Relaxed structures from a DFT study of interstitial F at the basal ⟨a⟩ edge dislocation in Co (P63/mmc)

They can include metastable forms and reference structures, such as a clean host or a free molecule. Learned potentials proposed many of the starting structures, and made any amorphous part.

The defect in the dipole's cell (Co744F, net moment 1234.9 μB), relaxed in RPBE with the first 500 atoms held:
745
Lattice="39.1538 0 0 0.0682 24.4975 2.1788 0 0 8.7151" pbc="T T T"
Co 9.427 5.296 0.511
Co 12.111 5.293 0.528
Co 4.012 5.225 0.642
Co 6.728 5.303 0.561
Co 14.832 5.261 0.603
Co 19.924 0.987 0.742
Co 17.309 1.12 0.718
Co 4.181 1.202 0.7
Co 14.694 1.227 0.691
Co 6.795 1.272 0.68
Co 9.428 1.291 0.673
Co 12.07 1.279 0.676
Co 25.227 4.828 0.71
Co 27.77 4.785 0.712
Co 30.311 4.782 0.713
Co 22.678 4.904 0.705
Co 35.397 4.888 0.71
Co 20.113 5.01 0.694
Co 37.952 4.985 0.704
Co 1.378 5.101 0.686
Co 17.511 5.135 0.667
Co 22.529 0.862 0.76
Co 5.88 9.446 0.857
Co 10.704 9.447 0.927
Co 8.297 9.457 0.914
Co 13.114 9.45 0.887
Co 8.098 3.301 1.234
Co 10.758 3.294 1.22
Co 2.815 3.167 1.345
Co 16.056 3.208 1.316
Co 5.452 3.277 1.287
Co 13.414 3.287 1.257
Co 23.881 2.838 1.432
Co 26.457 2.773 1.443
Co 21.295 2.939 1.408
Co 0.197 3.033 1.391
Co 18.688 3.068 1.37
Co 26.546 6.84 1.409
Co 29.05 6.818 1.407
Co 31.555 6.834 1.409
Co 24.046 6.899 1.417
Co 34.058 6.886 1.416
Co 21.556 6.989 1.432
Co 36.555 6.968 1.428
Co 39.034 7.077 1.449
Co 26.615 10.937 1.364
Co 24.162 10.996 1.392
Co 21.711 11.099 1.433
Co 21.816 15.221 1.413
Co 19.091 7.109 1.463
Co 2.326 7.209 1.496
Co 16.668 7.256 1.538
Co 19.27 11.233 1.478
Co 38.873 11.199 1.466
Co 2.159 11.333 1.507
Co 16.831 11.371 1.524
Co 19.377 15.364 1.459
Co 4.541 15.55 1.504
Co 16.923 15.485 1.489
Co 7.018 15.61 1.521
Co 9.498 15.634 1.53
Co 11.977 15.621 1.527
Co 14.454 15.571 1.511
Co 4.726 7.351 1.606
Co 4.603 11.448 1.552
Co 7.053 11.51 1.598
Co 9.497 11.519 1.625
Co 11.937 11.513 1.614
Co 14.385 11.471 1.573
Co 7.105 7.394 1.748
Co 14.284 7.38 1.679
Co 9.499 7.357 1.81
Co 11.901 7.366 1.789
Co 8.084 5.301 2.708
Co 10.768 5.293 2.689
Co 13.466 5.29 2.739
Co 2.685 5.163 2.847
Co 16.184 5.202 2.819
Co 5.364 5.279 2.782
Co 24.104 8.946 2.848
Co 26.58 8.887 2.831
Co 29.059 8.865 2.824
Co 31.539 8.88 2.83
Co 34.017 8.931 2.846
Co 24.179 13.047 2.793
Co 21.736 13.16 2.842
Co 21.909 17.282 2.842
Co 23.828 0.813 2.948
Co 21.228 0.921 2.93
Co 2.875 1.147 2.892
Co 18.617 1.054 2.909
Co 5.487 1.244 2.867
Co 16.001 1.18 2.883
Co 8.109 1.286 2.854
Co 10.75 1.288 2.852
Co 13.384 1.26 2.861
Co 26.499 4.802 2.89
Co 29.041 4.779 2.891
Co 23.953 4.862 2.887
Co 36.673 4.933 2.886
Co 0.084 5.042 2.875
Co 21.398 4.954 2.88
Co 18.818 5.07 2.862
Co 21.639 9.041 2.872
Co 36.488 9.019 2.867
Co 38.945 9.135 2.894
Co 19.189 9.169 2.905
Co 2.234 9.27 2.934
Co 19.297 13.301 2.887
Co 2.138 13.397 2.919
Co 16.854 13.429 2.932
Co 19.474 17.422 2.902
Co 17 17.535 2.927
Co 4.494 17.596 2.936
Co 14.507 17.618 2.94
Co 6.996 17.656 2.944
Co 9.501 17.681 2.947
Co 12.005 17.668 2.946
Co 17.234 21.588 2.938
Co 4.356 21.657 2.92
Co 6.929 21.723 2.91
Co 12.077 21.736 2.91
Co 14.652 21.68 2.919
Co 9.502 21.751 2.907
Co 16.754 9.315 2.956
Co 4.665 9.403 2.997
Co 14.325 9.43 3.032
Co 4.591 13.5 2.958
Co 14.402 13.522 2.971
Co 7.047 13.562 2.987
Co 9.499 13.581 2.998
Co 11.949 13.57 2.994
Co 22.46 21.324 3.022
Co 19.834 21.465 2.972
Co 9.501 9.449 3.107
Co 7.091 9.462 3.068
Co 11.908 9.45 3.091
Co 6.774 3.299 3.437
Co 9.428 3.297 3.399
Co 12.088 3.293 3.412
Co 1.503 3.099 3.549
Co 17.375 3.14 3.523
Co 4.133 3.23 3.496
Co 14.736 3.26 3.465
Co 25.169 2.801 3.617
Co 22.59 2.884 3.6
Co 19.995 3.001 3.57
Co 27.798 6.824 3.586
Co 30.302 6.821 3.586
Co 22.799 6.94 3.602
Co 25.295 6.865 3.591
Co 32.807 6.855 3.591
Co 35.308 6.923 3.6
Co 20.319 7.046 3.622
Co 37.798 7.02 3.615
Co 1.109 7.141 3.646
Co 22.936 11.042 3.591
Co 25.389 10.961 3.555
Co 20.49 11.164 3.634
Co 23.031 15.149 3.56
Co 20.598 15.294 3.617
Co 15.861 19.616 3.647
Co 5.689 19.667 3.643
Co 8.231 19.712 3.642
Co 10.772 19.718 3.642
Co 13.314 19.685 3.644
Co 21.213 23.411 3.63
Co 18.601 23.545 3.607
Co 3.012 23.633 3.595
Co 5.606 23.722 3.579
Co 13.402 23.739 3.573
Co 15.998 23.662 3.589
Co 8.2 23.768 3.565
Co 10.802 23.773 3.561
Co 17.873 7.18 3.671
Co 3.531 7.281 3.721
Co 0.939 11.266 3.665
Co 18.051 11.304 3.68
Co 3.38 11.396 3.708
Co 15.61 11.429 3.727
Co 18.152 15.428 3.654
Co 3.305 15.506 3.672
Co 15.69 15.533 3.68
Co 5.779 15.585 3.692
Co 8.258 15.627 3.706
Co 10.738 15.632 3.709
Co 13.216 15.601 3.699
Co 21.01 19.397 3.677
Co 18.421 19.517 3.656
Co 15.473 7.331 3.782
Co 5.828 11.487 3.755
Co 8.277 11.519 3.794
Co 10.717 11.517 3.803
Co 13.16 11.499 3.775
Co 5.916 7.396 3.861
Co 13.095 7.382 3.925
Co 8.299 7.373 3.97
Co 10.701 7.354 3.988
Co 6.728 5.302 4.919
Co 9.427 5.296 4.868
Co 12.111 5.294 4.886
Co 14.694 1.227 5.049
Co 6.795 1.272 5.037
Co 9.428 1.291 5.031
Co 12.07 1.279 5.034
Co 1.378 5.101 5.043
Co 17.511 5.135 5.024
Co 4.011 5.226 4.999
Co 14.831 5.261 4.96
Co 25.342 8.911 5.017
Co 27.82 8.871 5.004
Co 30.299 8.868 5.004
Co 32.779 8.901 5.016
Co 22.87 8.989 5.038
Co 35.254 8.971 5.035
Co 22.956 13.097 4.997
Co 20.517 13.23 5.044
Co 23.109 17.205 4.966
Co 22.529 0.862 5.118
Co 19.924 0.987 5.099
Co 17.309 1.12 5.075
Co 4.181 1.202 5.058
Co 25.227 4.828 5.067
Co 27.77 4.785 5.07
Co 30.311 4.782 5.07
Co 22.678 4.904 5.063
Co 35.397 4.888 5.068
Co 20.113 5.01 5.052
Co 37.952 4.985 5.061
Co 20.412 9.102 5.065
Co 37.719 9.074 5.058
Co 1.014 9.201 5.09
Co 17.97 9.241 5.106
Co 3.45 9.34 5.14
Co 18.077 13.368 5.088
Co 3.363 13.453 5.117
Co 15.628 13.481 5.131
Co 20.697 17.355 5.057
Co 18.241 17.482 5.096
Co 5.744 17.63 5.119
Co 13.257 17.647 5.123
Co 15.755 17.58 5.113
Co 8.248 17.673 5.125
Co 10.753 17.679 5.126
Co 18.531 21.53 5.132
Co 15.941 21.639 5.106
Co 5.642 21.695 5.093
Co 8.215 21.742 5.087
Co 10.789 21.749 5.087
Co 13.364 21.713 5.092
Co 5.88 9.446 5.214
Co 15.539 9.382 5.171
Co 13.114 9.45 5.245
Co 5.819 13.536 5.153
Co 8.274 13.576 5.174
Co 10.724 13.579 5.176
Co 13.175 13.552 5.164
Co 21.144 21.395 5.174
Co 10.704 9.447 5.285
Co 8.297 9.457 5.272
Co 5.452 3.278 5.645
Co 8.099 3.301 5.591
Co 10.759 3.294 5.577
Co 13.414 3.287 5.615
Co 0.197 3.033 5.748
Co 18.688 3.068 5.727
Co 2.815 3.167 5.703
Co 16.056 3.208 5.674
Co 26.615 10.937 5.722
Co 24.162 10.996 5.749
Co 6.902 23.75 5.75
Co 9.5 23.775 5.739
Co 12.103 23.761 5.744
Co 23.881 2.838 5.789
Co 26.457 2.773 5.801
Co 21.295 2.939 5.766
Co 26.546 6.84 5.767
Co 29.05 6.818 5.765
Co 31.555 6.834 5.767
Co 24.046 6.899 5.774
Co 34.058 6.886 5.774
Co 21.556 6.989 5.789
Co 36.555 6.968 5.786
Co 19.091 7.109 5.82
Co 39.034 7.077 5.806
Co 21.711 11.099 5.791
Co 19.27 11.233 5.835
Co 38.873 11.199 5.823
Co 21.816 15.221 5.771
Co 19.377 15.364 5.816
Co 16.923 15.485 5.847
Co 19.71 19.459 5.843
Co 4.416 19.633 5.823
Co 17.138 19.57 5.829
Co 6.96 19.694 5.821
Co 9.501 19.72 5.82
Co 12.043 19.706 5.822
Co 14.587 19.655 5.824
Co 22.522 23.348 5.822
Co 19.906 23.478 5.797
Co 17.298 23.608 5.777
Co 4.309 23.683 5.766
Co 14.7 23.706 5.76
Co 2.326 7.209 5.854
Co 16.668 7.256 5.895
Co 2.159 11.333 5.865
Co 4.603 11.448 5.91
Co 16.831 11.371 5.882
Co 14.385 11.471 5.93
Co 4.541 15.55 5.861
Co 7.018 15.61 5.879
Co 9.498 15.634 5.888
Co 11.977 15.621 5.884
Co 14.454 15.571 5.869
Co 22.325 19.331 5.877
Co 4.726 7.352 5.964
Co 14.284 7.38 6.036
Co 7.053 11.51 5.956
Co 9.497 11.519 5.982
Co 11.937 11.513 5.972
Co 7.105 7.393 6.106
Co 11.901 7.366 6.147
Co 9.498 7.357 6.167
Co 10.768 5.293 7.047
Co 5.364 5.28 7.14
Co 8.084 5.301 7.065
Co 13.467 5.29 7.097
Co 2.875 1.147 7.249
Co 5.487 1.244 7.225
Co 16.001 1.18 7.24
Co 8.109 1.286 7.211
Co 10.75 1.288 7.21
Co 13.385 1.26 7.218
Co 26.499 4.802 7.247
Co 29.041 4.779 7.249
Co 23.953 4.862 7.244
Co 36.673 4.933 7.244
Co 0.084 5.042 7.233
Co 21.398 4.954 7.237
Co 18.818 5.07 7.22
Co 2.685 5.163 7.205
Co 16.184 5.202 7.176
Co 24.104 8.946 7.205
Co 26.58 8.887 7.188
Co 29.059 8.865 7.181
Co 31.539 8.88 7.188
Co 34.017 8.931 7.204
Co 21.639 9.041 7.229
Co 36.488 9.019 7.225
Co 24.179 13.047 7.151
Co 21.736 13.16 7.199
Co 19.297 13.3 7.245
Co 21.909 17.282 7.2
Co 23.828 0.813 7.305
Co 21.228 0.921 7.288
Co 18.617 1.054 7.266
Co 38.945 9.135 7.252
Co 19.189 9.169 7.262
Co 2.234 9.27 7.291
Co 16.754 9.314 7.314
Co 2.138 13.397 7.276
Co 16.854 13.429 7.289
Co 4.591 13.5 7.315
Co 14.402 13.522 7.328
Co 7.047 13.562 7.345
Co 19.474 17.422 7.259
Co 17.001 17.535 7.285
Co 4.494 17.596 7.293
Co 14.507 17.618 7.297
Co 6.996 17.656 7.302
Co 9.501 17.681 7.305
Co 12.005 17.668 7.304
Co 19.834 21.465 7.33
Co 17.234 21.588 7.296
Co 4.356 21.658 7.278
Co 6.929 21.723 7.268
Co 12.077 21.736 7.267
Co 14.652 21.68 7.276
Co 9.502 21.751 7.265
Co 4.665 9.403 7.354
Co 14.325 9.43 7.389
Co 7.091 9.461 7.426
Co 11.908 9.45 7.449
Co 9.499 13.581 7.356
Co 11.949 13.57 7.351
Co 22.461 21.324 7.38
Co 9.501 9.449 7.464
Co 6.773 3.299 7.794
Co 9.428 3.296 7.756
Co 12.088 3.293 7.769
Co 14.736 3.26 7.823
Co 19.995 3.001 7.927
Co 1.503 3.099 7.906
Co 17.375 3.14 7.881
Co 4.133 3.23 7.853
Co 27.798 6.824 7.944
Co 30.302 6.821 7.944
Co 25.295 6.865 7.948
Co 32.807 6.855 7.948
Co 22.936 11.042 7.948
Co 25.389 10.961 7.912
Co 23.031 15.149 7.917
Co 5.605 23.722 7.937
Co 13.402 23.739 7.93
Co 15.998 23.662 7.947
Co 8.2 23.768 7.922
Co 10.802 23.773 7.919
Co 25.169 2.801 7.975
Co 22.59 2.884 7.958
Co 22.799 6.94 7.959
Co 35.308 6.923 7.958
Co 20.319 7.046 7.98
Co 37.798 7.02 7.973
Co 1.109 7.141 8.003
Co 17.873 7.18 8.028
Co 20.49 11.164 7.992
Co 0.939 11.266 8.022
Co 18.051 11.304 8.037
Co 20.598 15.294 7.975
Co 18.152 15.428 8.011
Co 3.305 15.506 8.03
Co 15.69 15.532 8.037
Co 5.779 15.585 8.049
Co 21.01 19.397 8.035
Co 18.421 19.517 8.013
Co 15.861 19.616 8.005
Co 5.689 19.667 8
Co 8.231 19.712 7.999
Co 10.772 19.718 8
Co 13.314 19.685 8.001
Co 21.214 23.411 7.987
Co 18.601 23.545 7.965
Co 3.012 23.633 7.953
Co 3.531 7.281 8.078
Co 15.473 7.33 8.139
Co 3.38 11.396 8.066
Co 15.61 11.429 8.085
Co 5.828 11.487 8.112
Co 13.16 11.5 8.132
Co 8.258 15.627 8.063
Co 10.738 15.632 8.067
Co 13.216 15.601 8.056
Co 5.916 7.397 8.218
Co 8.276 11.519 8.152
Co 10.717 11.517 8.16
Co 8.298 7.372 8.327
Co 10.701 7.354 8.346
Co 13.095 7.382 8.282
Co 23.109 17.205 9.323
Co 25.342 8.911 9.374
Co 27.82 8.871 9.362
Co 30.299 8.868 9.361
Co 32.779 8.901 9.373
Co 22.87 8.989 9.395
Co 35.254 8.971 9.392
Co 20.412 9.102 9.423
Co 37.719 9.074 9.416
Co 1.014 9.201 9.448
Co 22.956 13.097 9.354
Co 20.517 13.23 9.401
Co 18.077 13.368 9.446
Co 20.697 17.355 9.415
Co 5.642 21.695 9.45
Co 8.215 21.742 9.444
Co 10.789 21.749 9.444
Co 13.364 21.713 9.449
Co 17.97 9.241 9.464
Co 3.45 9.34 9.498
Co 15.539 9.382 9.529
Co 3.363 13.453 9.475
Co 5.819 13.536 9.511
Co 15.628 13.481 9.489
Co 8.274 13.576 9.531
Co 10.724 13.579 9.534
Co 13.175 13.551 9.521
Co 18.241 17.482 9.453
Co 5.744 17.63 9.477
Co 13.257 17.647 9.48
Co 15.755 17.58 9.471
Co 8.248 17.673 9.482
Co 10.753 17.679 9.484
Co 21.144 21.395 9.532
Co 18.531 21.53 9.49
Co 15.941 21.639 9.463
Co 17.298 23.608 10.134
Co 4.309 23.683 10.124
Co 6.902 23.75 10.108
Co 14.7 23.706 10.117
Co 9.5 23.776 10.097
Co 12.103 23.761 10.102
Co 22.325 19.33 10.234
Co 19.71 19.459 10.2
Co 4.416 19.632 10.18
Co 17.138 19.57 10.187
Co 6.96 19.694 10.178
Co 9.501 19.72 10.178
Co 12.043 19.706 10.179
Co 14.587 19.655 10.181
Co 22.522 23.348 10.18
Co 19.906 23.478 10.154
Co 38.125 0.968 0.738
Co 1.575 1.091 0.722
Co 32.852 4.816 0.711
Co 27.713 0.739 0.788
Co 30.31 0.743 0.783
Co 25.12 0.78 0.776
Co 32.922 0.773 0.774
Co 35.53 0.864 0.752
Co 29.027 2.754 1.448
Co 31.602 2.765 1.445
Co 34.179 2.823 1.436
Co 36.761 2.922 1.418
Co 29.064 10.912 1.359
Co 31.516 10.922 1.365
Co 33.974 10.975 1.388
Co 36.428 11.072 1.427
Co 24.24 15.089 1.351
Co 36.329 15.198 1.401
Co 38.773 15.33 1.448
Co 2.073 15.451 1.479
Co 26.675 17.113 2.615
Co 29.069 17.145 2.573
Co 31.462 17.069 2.617
Co 29.067 12.97 2.737
Co 33.869 17.036 2.7
Co 24.3 17.139 2.728
Co 26.626 12.985 2.757
Co 31.51 12.962 2.756
Co 33.965 13.016 2.793
Co 36.411 13.132 2.832
Co 36.266 17.257 2.829
Co 36.819 0.903 2.927
Co 0.27 1.026 2.91
Co 31.582 4.796 2.891
Co 34.123 4.851 2.89
Co 38.851 13.266 2.876
Co 38.7 17.388 2.884
Co 2.012 17.503 2.913
Co 38.371 21.453 2.939
Co 1.795 21.563 2.924
Co 29.019 0.728 2.972
Co 31.626 0.744 2.974
Co 26.419 0.751 2.964
Co 34.214 0.803 2.956
Co 35.768 21.333 2.988
F 33.01 19.524 3.11
Co 25.078 21.232 3.068
Co 27.707 21.215 3.111
Co 30.347 21.224 3.119
Co 33.063 21.498 3.071
Co 30.273 15.025 3.449
Co 27.84 10.918 3.539
Co 30.288 10.911 3.539
Co 25.454 15.05 3.499
Co 27.868 15.038 3.454
Co 32.689 15.012 3.49
Co 27.742 2.758 3.625
Co 30.316 2.753 3.625
Co 32.89 2.793 3.62
Co 35.467 2.867 3.605
Co 38.053 2.974 3.583
Co 32.746 10.942 3.553
Co 35.203 11.018 3.586
Co 37.652 11.133 3.625
Co 35.128 15.112 3.559
Co 37.557 15.262 3.606
Co 0.847 15.393 3.644
Co 37.27 19.375 3.638
Co 0.632 19.489 3.64
Co 3.158 19.589 3.642
Co 36.988 23.4 3.621
Co 0.426 23.522 3.606
Co 23.642 19.268 3.729
Co 26.428 23.238 3.679
Co 29.048 23.222 3.683
Co 23.82 23.3 3.658
Co 31.668 23.262 3.679
Co 34.4 23.32 3.653
Co 26.3 19.202 3.81
Co 34.867 19.151 3.756
Co 28.893 19.198 3.871
Co 31.271 19.098 4.037
Co 25.478 17.101 4.846
Co 27.845 17.11 4.77
Co 30.228 17.064 4.784
Co 32.645 17.064 4.819
Co 27.846 12.973 4.92
Co 30.287 12.961 4.92
Co 25.401 13.007 4.952
Co 32.737 12.98 4.953
Co 35.187 13.067 4.995
Co 37.63 13.198 5.033
Co 35.042 17.132 4.984
Co 37.469 17.324 5.041
Co 27.717 0.733 5.147
Co 30.319 0.724 5.15
Co 25.121 0.778 5.134
Co 32.921 0.753 5.135
Co 35.523 0.844 5.114
Co 38.125 0.965 5.095
Co 1.575 1.09 5.079
Co 32.852 4.82 5.069
Co 0.916 13.332 5.076
Co 0.772 17.45 5.081
Co 3.252 17.552 5.104
Co 37.066 21.378 5.139
Co 0.505 21.506 5.11
Co 3.078 21.615 5.099
Co 34.424 21.219 5.24
Co 23.771 21.266 5.223
Co 26.402 21.204 5.274
Co 29.046 21.203 5.305
Co 31.699 21.192 5.324
Co 29.064 15.015 5.635
Co 31.478 15.011 5.639
Co 29.064 10.912 5.718
Co 31.516 10.92 5.722
Co 33.974 10.973 5.747
Co 26.658 15.031 5.654
Co 24.24 15.087 5.709
Co 33.901 15.053 5.704
Co 29.031 2.748 5.803
Co 31.606 2.764 5.799
Co 34.177 2.822 5.788
Co 36.757 2.917 5.773
Co 36.429 11.072 5.785
Co 36.343 15.18 5.767
Co 38.776 15.334 5.805
Co 2.075 15.452 5.837
Co 35.955 19.292 5.842
Co 38.505 19.429 5.823
Co 1.891 19.541 5.82
Co 33.038 23.21 5.828
Co 25.127 23.257 5.849
Co 35.669 23.324 5.807
Co 38.277 23.454 5.792
Co 1.72 23.579 5.779
Co 27.743 23.215 5.861
Co 30.379 23.209 5.857
Co 24.987 19.217 5.955
Co 27.653 19.192 6.043
Co 33.053 19.181 5.984
Co 30.249 19.168 6.123
Co 29.045 17.114 6.946
Co 31.454 17.087 6.942
Co 26.661 17.102 6.974
Co 26.626 12.982 7.114
Co 29.067 12.967 7.099
Co 31.506 12.963 7.111
Co 24.294 17.136 7.088
Co 33.838 17.121 7.081
Co 31.581 4.796 7.248
Co 34.123 4.85 7.246
Co 33.966 13.015 7.152
Co 36.409 13.13 7.195
Co 38.849 13.267 7.234
Co 36.254 17.25 7.191
Co 38.691 17.391 7.245
Co 29.016 0.726 7.327
Co 31.615 0.744 7.317
Co 26.417 0.753 7.319
Co 34.23 0.806 7.297
Co 36.827 0.909 7.282
Co 0.272 1.028 7.266
Co 2.009 17.503 7.272
Co 35.772 21.325 7.343
Co 38.368 21.446 7.301
Co 1.793 21.562 7.281
Co 25.085 21.224 7.428
Co 27.722 21.204 7.476
Co 30.375 21.194 7.497
Co 33.068 21.182 7.458
Co 27.862 15.029 7.817
Co 30.274 15.035 7.811
Co 32.689 15.004 7.834
Co 38.053 2.976 7.941
Co 27.839 10.918 7.898
Co 30.29 10.911 7.897
Co 32.745 10.941 7.91
Co 35.202 11.016 7.943
Co 25.452 15.047 7.858
Co 35.118 15.13 7.91
Co 34.639 19.264 7.945
Co 27.743 2.758 7.98
Co 30.317 2.756 7.98
Co 32.891 2.789 7.974
Co 35.467 2.87 7.961
Co 37.652 11.133 7.983
Co 37.554 15.261 7.966
Co 0.845 15.393 8.001
Co 37.23 19.37 8.007
Co 0.621 19.487 7.996
Co 3.156 19.589 8
Co 26.433 23.232 8.034
Co 29.066 23.21 8.038
Co 31.719 23.208 8.015
Co 23.823 23.297 8.015
Co 34.355 23.273 7.984
Co 36.977 23.398 7.98
Co 0.424 23.52 7.963
Co 23.644 19.267 8.087
Co 26.337 19.198 8.178
Co 31.672 19.16 8.167
Co 28.98 19.192 8.252
Co 27.858 17.113 9.126
Co 30.258 17.142 9.113
Co 32.618 16.997 9.178
Co 25.482 17.103 9.202
Co 25.402 13.008 9.311
Co 27.847 12.976 9.281
Co 30.284 12.963 9.277
Co 32.734 12.981 9.308
Co 35.191 13.067 9.348
Co 35.031 17.205 9.304
Co 37.629 13.201 9.393
Co 0.916 13.332 9.433
Co 37.463 17.324 9.401
Co 0.77 17.449 9.437
Co 3.251 17.551 9.461
Co 34.455 21.29 9.545
Co 37.07 21.387 9.499
Co 0.506 21.507 9.467
Co 3.078 21.614 9.457
Co 26.398 21.211 9.632
Co 31.719 21.201 9.625
Co 23.769 21.268 9.579
Co 29.043 21.212 9.67
Co 33.314 19.129 9.896
Co 26.659 15.036 10.013
Co 29.069 15.046 9.983
Co 31.472 15.001 10.008
Co 33.905 15.043 10.047
Co 38.28 23.461 10.147
Co 1.72 23.58 10.136
Co 35.936 19.31 10.172
Co 38.5 19.43 10.172
Co 1.888 19.541 10.175
Co 27.746 23.223 10.215
Co 30.395 23.208 10.209
Co 25.127 23.26 10.205
Co 33.043 23.269 10.163
Co 35.674 23.341 10.167
Co 24.99 19.221 10.306
Co 27.673 19.2 10.382
Co 30.324 19.209 10.383
